Relaxed crystal structures

BaSrCu4O4 (I-4m2), relaxed in r2SCAN+U:
{"group": "I-4m2", "cell": {"a": 5.578, "c": 9.99}, "sites": [["Ba", "2a", 0, 0, 0], ["Sr", "2d", 0, 0.5, 0.75], ["Cu", "8i", 0.2452, 0, 0.6141], ["O", "4e", 0, 0, 0.262], ["O", "4f", 0, 0.5, 0.5049]]}

BaCu30O16 (C222), relaxed in r2SCAN+U:
{"group": "C222", "cell": {"a": 12.412, "b": 11.516, "c": 8.909}, "sites": [["Ba", "2a", 0, 0, 0], ["Cu", "4g", 0, 0.3694, 0], ["Cu", "8l", 0.2657, 0.1283, -0.0181], ["Cu", "4h", 0, 0.1253, 0.5], ["Cu", "4h", 0, 0.3748, 0.5], ["Cu", "8l", 0.2597, 0.1281, 0.5124], ["Cu", "8l", 0.1568, -0.0013, 0.2846], ["Cu", "8l", 0.3817, 0.0051, 0.2435], ["Cu", "8l", 0.1288, 0.2499, 0.2641], ["Cu", "8l", 0.1305, -0.2459, 0.2519], ["O", "8l", 0.1448, -0.1143, 0.1379], ["O", "8l", 0.1215, 0.3647, 0.1199], ["O", "8l", 0.1325, 0.1295, 0.4013], ["O", "8l", 0.3839, -0.1228, 0.3706]]}

BaCu6O4 (I4122), relaxed in r2SCAN+U:
{"group": "I4_122", "cell": {"a": 8.273, "c": 10.027}, "sites": [["Ba", "4a", 0, 0, 0], ["Cu", "8e", -0.3815, 0.3815, 0], ["Cu", "16g", 0.3801, 0.1304, 0.0508], ["O", "16g", 0.2371, 0.0134, 0.1605]]}

BaYCu11O8 (P2221), relaxed in r2SCAN+U:
{"group": "P222_1", "cell": {"a": 8.091, "b": 6.378, "c": 11.368}, "sites": [["Ba", "2a", 0.8831, 0, 0], ["Y", "2b", 0.6234, 0.5, 0], ["Cu", "4e", 0.2783, 0.7569, 0.0002], ["Cu", "2c", 0, 0.7385, 0.25], ["Cu", "4e", 0.699, 0.6686, 0.2657], ["Cu", "4e", 0.7472, 0.7886, 0.7407], ["Cu", "4e", 0.997, 0.4418, 0.1199], ["Cu", "4e", 0.5074, 0.0154, 0.8707], ["O", "4e", 0.8353, 0.6592, 0.13], ["O", "4e", 0.6424, 0.7772, 0.8836], ["O", "4e", 0.1181, 0.1951, 0.1105], ["O", "4e", 0.445, 0.3036, 0.8928]]}

BaCu6O4 (Pbcn), relaxed in r2SCAN+U:
{"group": "Pbcn", "cell": {"a": 6.822, "b": 10.491, "c": 9.486}, "sites": [["Ba", "4c", 0, 0.1036, 0.25], ["Cu", "4c", 0, 0.4933, 0.25], ["Cu", "4c", 0, 0.7557, 0.25], ["Cu", "8d", 0.3129, 0.1381, 0.4991], ["Cu", "8d", -0.2938, 0.1168, 0.5219], ["O", "8d", 0.27, 0.2543, 0.3549], ["O", "8d", -0.2934, -0.0042, 0.3777]]}

Ba3Cu26O16 (R32), relaxed in r2SCAN+U:
{"group": "R32", "cell": {"a": 12.779, "c": 14.307}, "sites": [["Ba", "9d", 0.3667, 0, 0], ["Cu", "18f", 0.1596, 0.0938, 0.0815], ["Cu", "18f", 0.111, 0.1579, 0.4202], ["Cu", "18f", 0.264, 0.2563, 0.251], ["Cu", "6c", 0, 0, 0.2523], ["Cu", "18f", 0.1263, -0.1971, 0.088], ["O", "6c", 0, 0, 0.124], ["O", "6c", 0, 0, 0.381], ["O", "18f", 0.1522, -0.1667, -0.0406], ["O", "18f", 0.5119, -0.011, 0.118]]}

Sr3Cu26O16 (R32), relaxed in r2SCAN+U:
{"group": "R32", "cell": {"a": 12.48, "c": 14.333}, "sites": [["Sr", "9d", 0.3711, 0, 0], ["Cu", "18f", 0.1621, 0.0887, 0.0804], ["Cu", "18f", 0.1119, 0.1617, 0.421], ["Cu", "18f", 0.2607, 0.2492, 0.2533], ["Cu", "6c", 0, 0, 0.254], ["Cu", "18f", 0.131, -0.1894, 0.0906], ["O", "6c", 0, 0, 0.1259], ["O", "6c", 0, 0, 0.3826], ["O", "18f", 0.164, -0.1598, -0.0372], ["O", "18f", 0.5117, -0.0031, 0.115]]}

BaCu6O4 (P21/c), relaxed in r2SCAN+U:
{"group": "P2_1/n", "cell": {"a": 6.292, "b": 12.122, "c": 8.352, "beta": 87.04}, "sites": [["Ba", "4e", 0.7447, 0.0308, 0.1214], ["Cu", "2d", 0, 0, 0.5], ["Cu", "2c", 0.5, 0, 0.5], ["Cu", "4e", -0.0488, 0.2687, 0.981], ["Cu", "4e", 0.4175, 0.2568, 0.974], ["Cu", "4e", 0.1991, 0.1323, 0.2396], ["Cu", "4e", 0.8523, 0.8258, 0.3125], ["Cu", "4e", 0.2949, 0.8561, 0.2677], ["O", "4e", 0.3987, 0.1229, 0.0734], ["O", "4e", 0.058, 0.8597, 0.1388], ["O", "4e", -0.0541, 0.1133, 0.3609], ["O", "4e", 0.5585, 0.8813, 0.3651]]}

Ba3Cu26O16 (C222), relaxed in r2SCAN+U:
{"group": "C222", "cell": {"a": 11.32, "b": 12.148, "c": 9.736}, "sites": [["Ba", "4k", 0.25, 0.25, 0.2509], ["Ba", "2c", 0.5, 0, 0.5], ["Cu", "4g", 0, 0.1164, 0], ["Cu", "4g", 0, 0.3818, 0], ["Cu", "8l", 0.2357, 0.1125, -0.0362], ["Cu", "4h", 0, 0.1133, 0.5], ["Cu", "8l", 0.2397, 0.1189, 0.5524], ["Cu", "8l", 0.1156, -0.0045, 0.2826], ["Cu", "8l", 0.3667, -0.0095, 0.1989], ["Cu", "8l", 0.1239, -0.252, 0.2403], ["O", "8l", 0.1021, -0.1179, 0.1493], ["O", "8l", 0.1426, 0.382, 0.0928], ["O", "8l", 0.1383, 0.117, 0.4008], ["O", "8l", 0.3741, -0.1167, 0.3363]]}

BaCu6O4 (P21/c), relaxed in r2SCANh:
{"group": "P2_1/n", "cell": {"a": 6.308, "b": 12.251, "c": 8.293, "beta": 87.45}, "sites": [["Ba", "4e", 0.7452, 0.0405, 0.117], ["Cu", "2d", 0, 0, 0.5], ["Cu", "2c", 0.5, 0, 0.5], ["Cu", "4e", -0.0427, 0.2663, 0.9675], ["Cu", "4e", 0.4259, 0.2561, 0.9674], ["Cu", "4e", 0.2031, 0.1297, 0.2295], ["Cu", "4e", 0.83, 0.836, 0.3041], ["Cu", "4e", 0.2942, 0.8581, 0.2753], ["O", "4e", 0.3952, 0.1225, 0.0614], ["O", "4e", 0.0555, 0.8592, 0.152], ["O", "4e", -0.0375, 0.1136, 0.3607], ["O", "4e", 0.5502, 0.8765, 0.38]]}
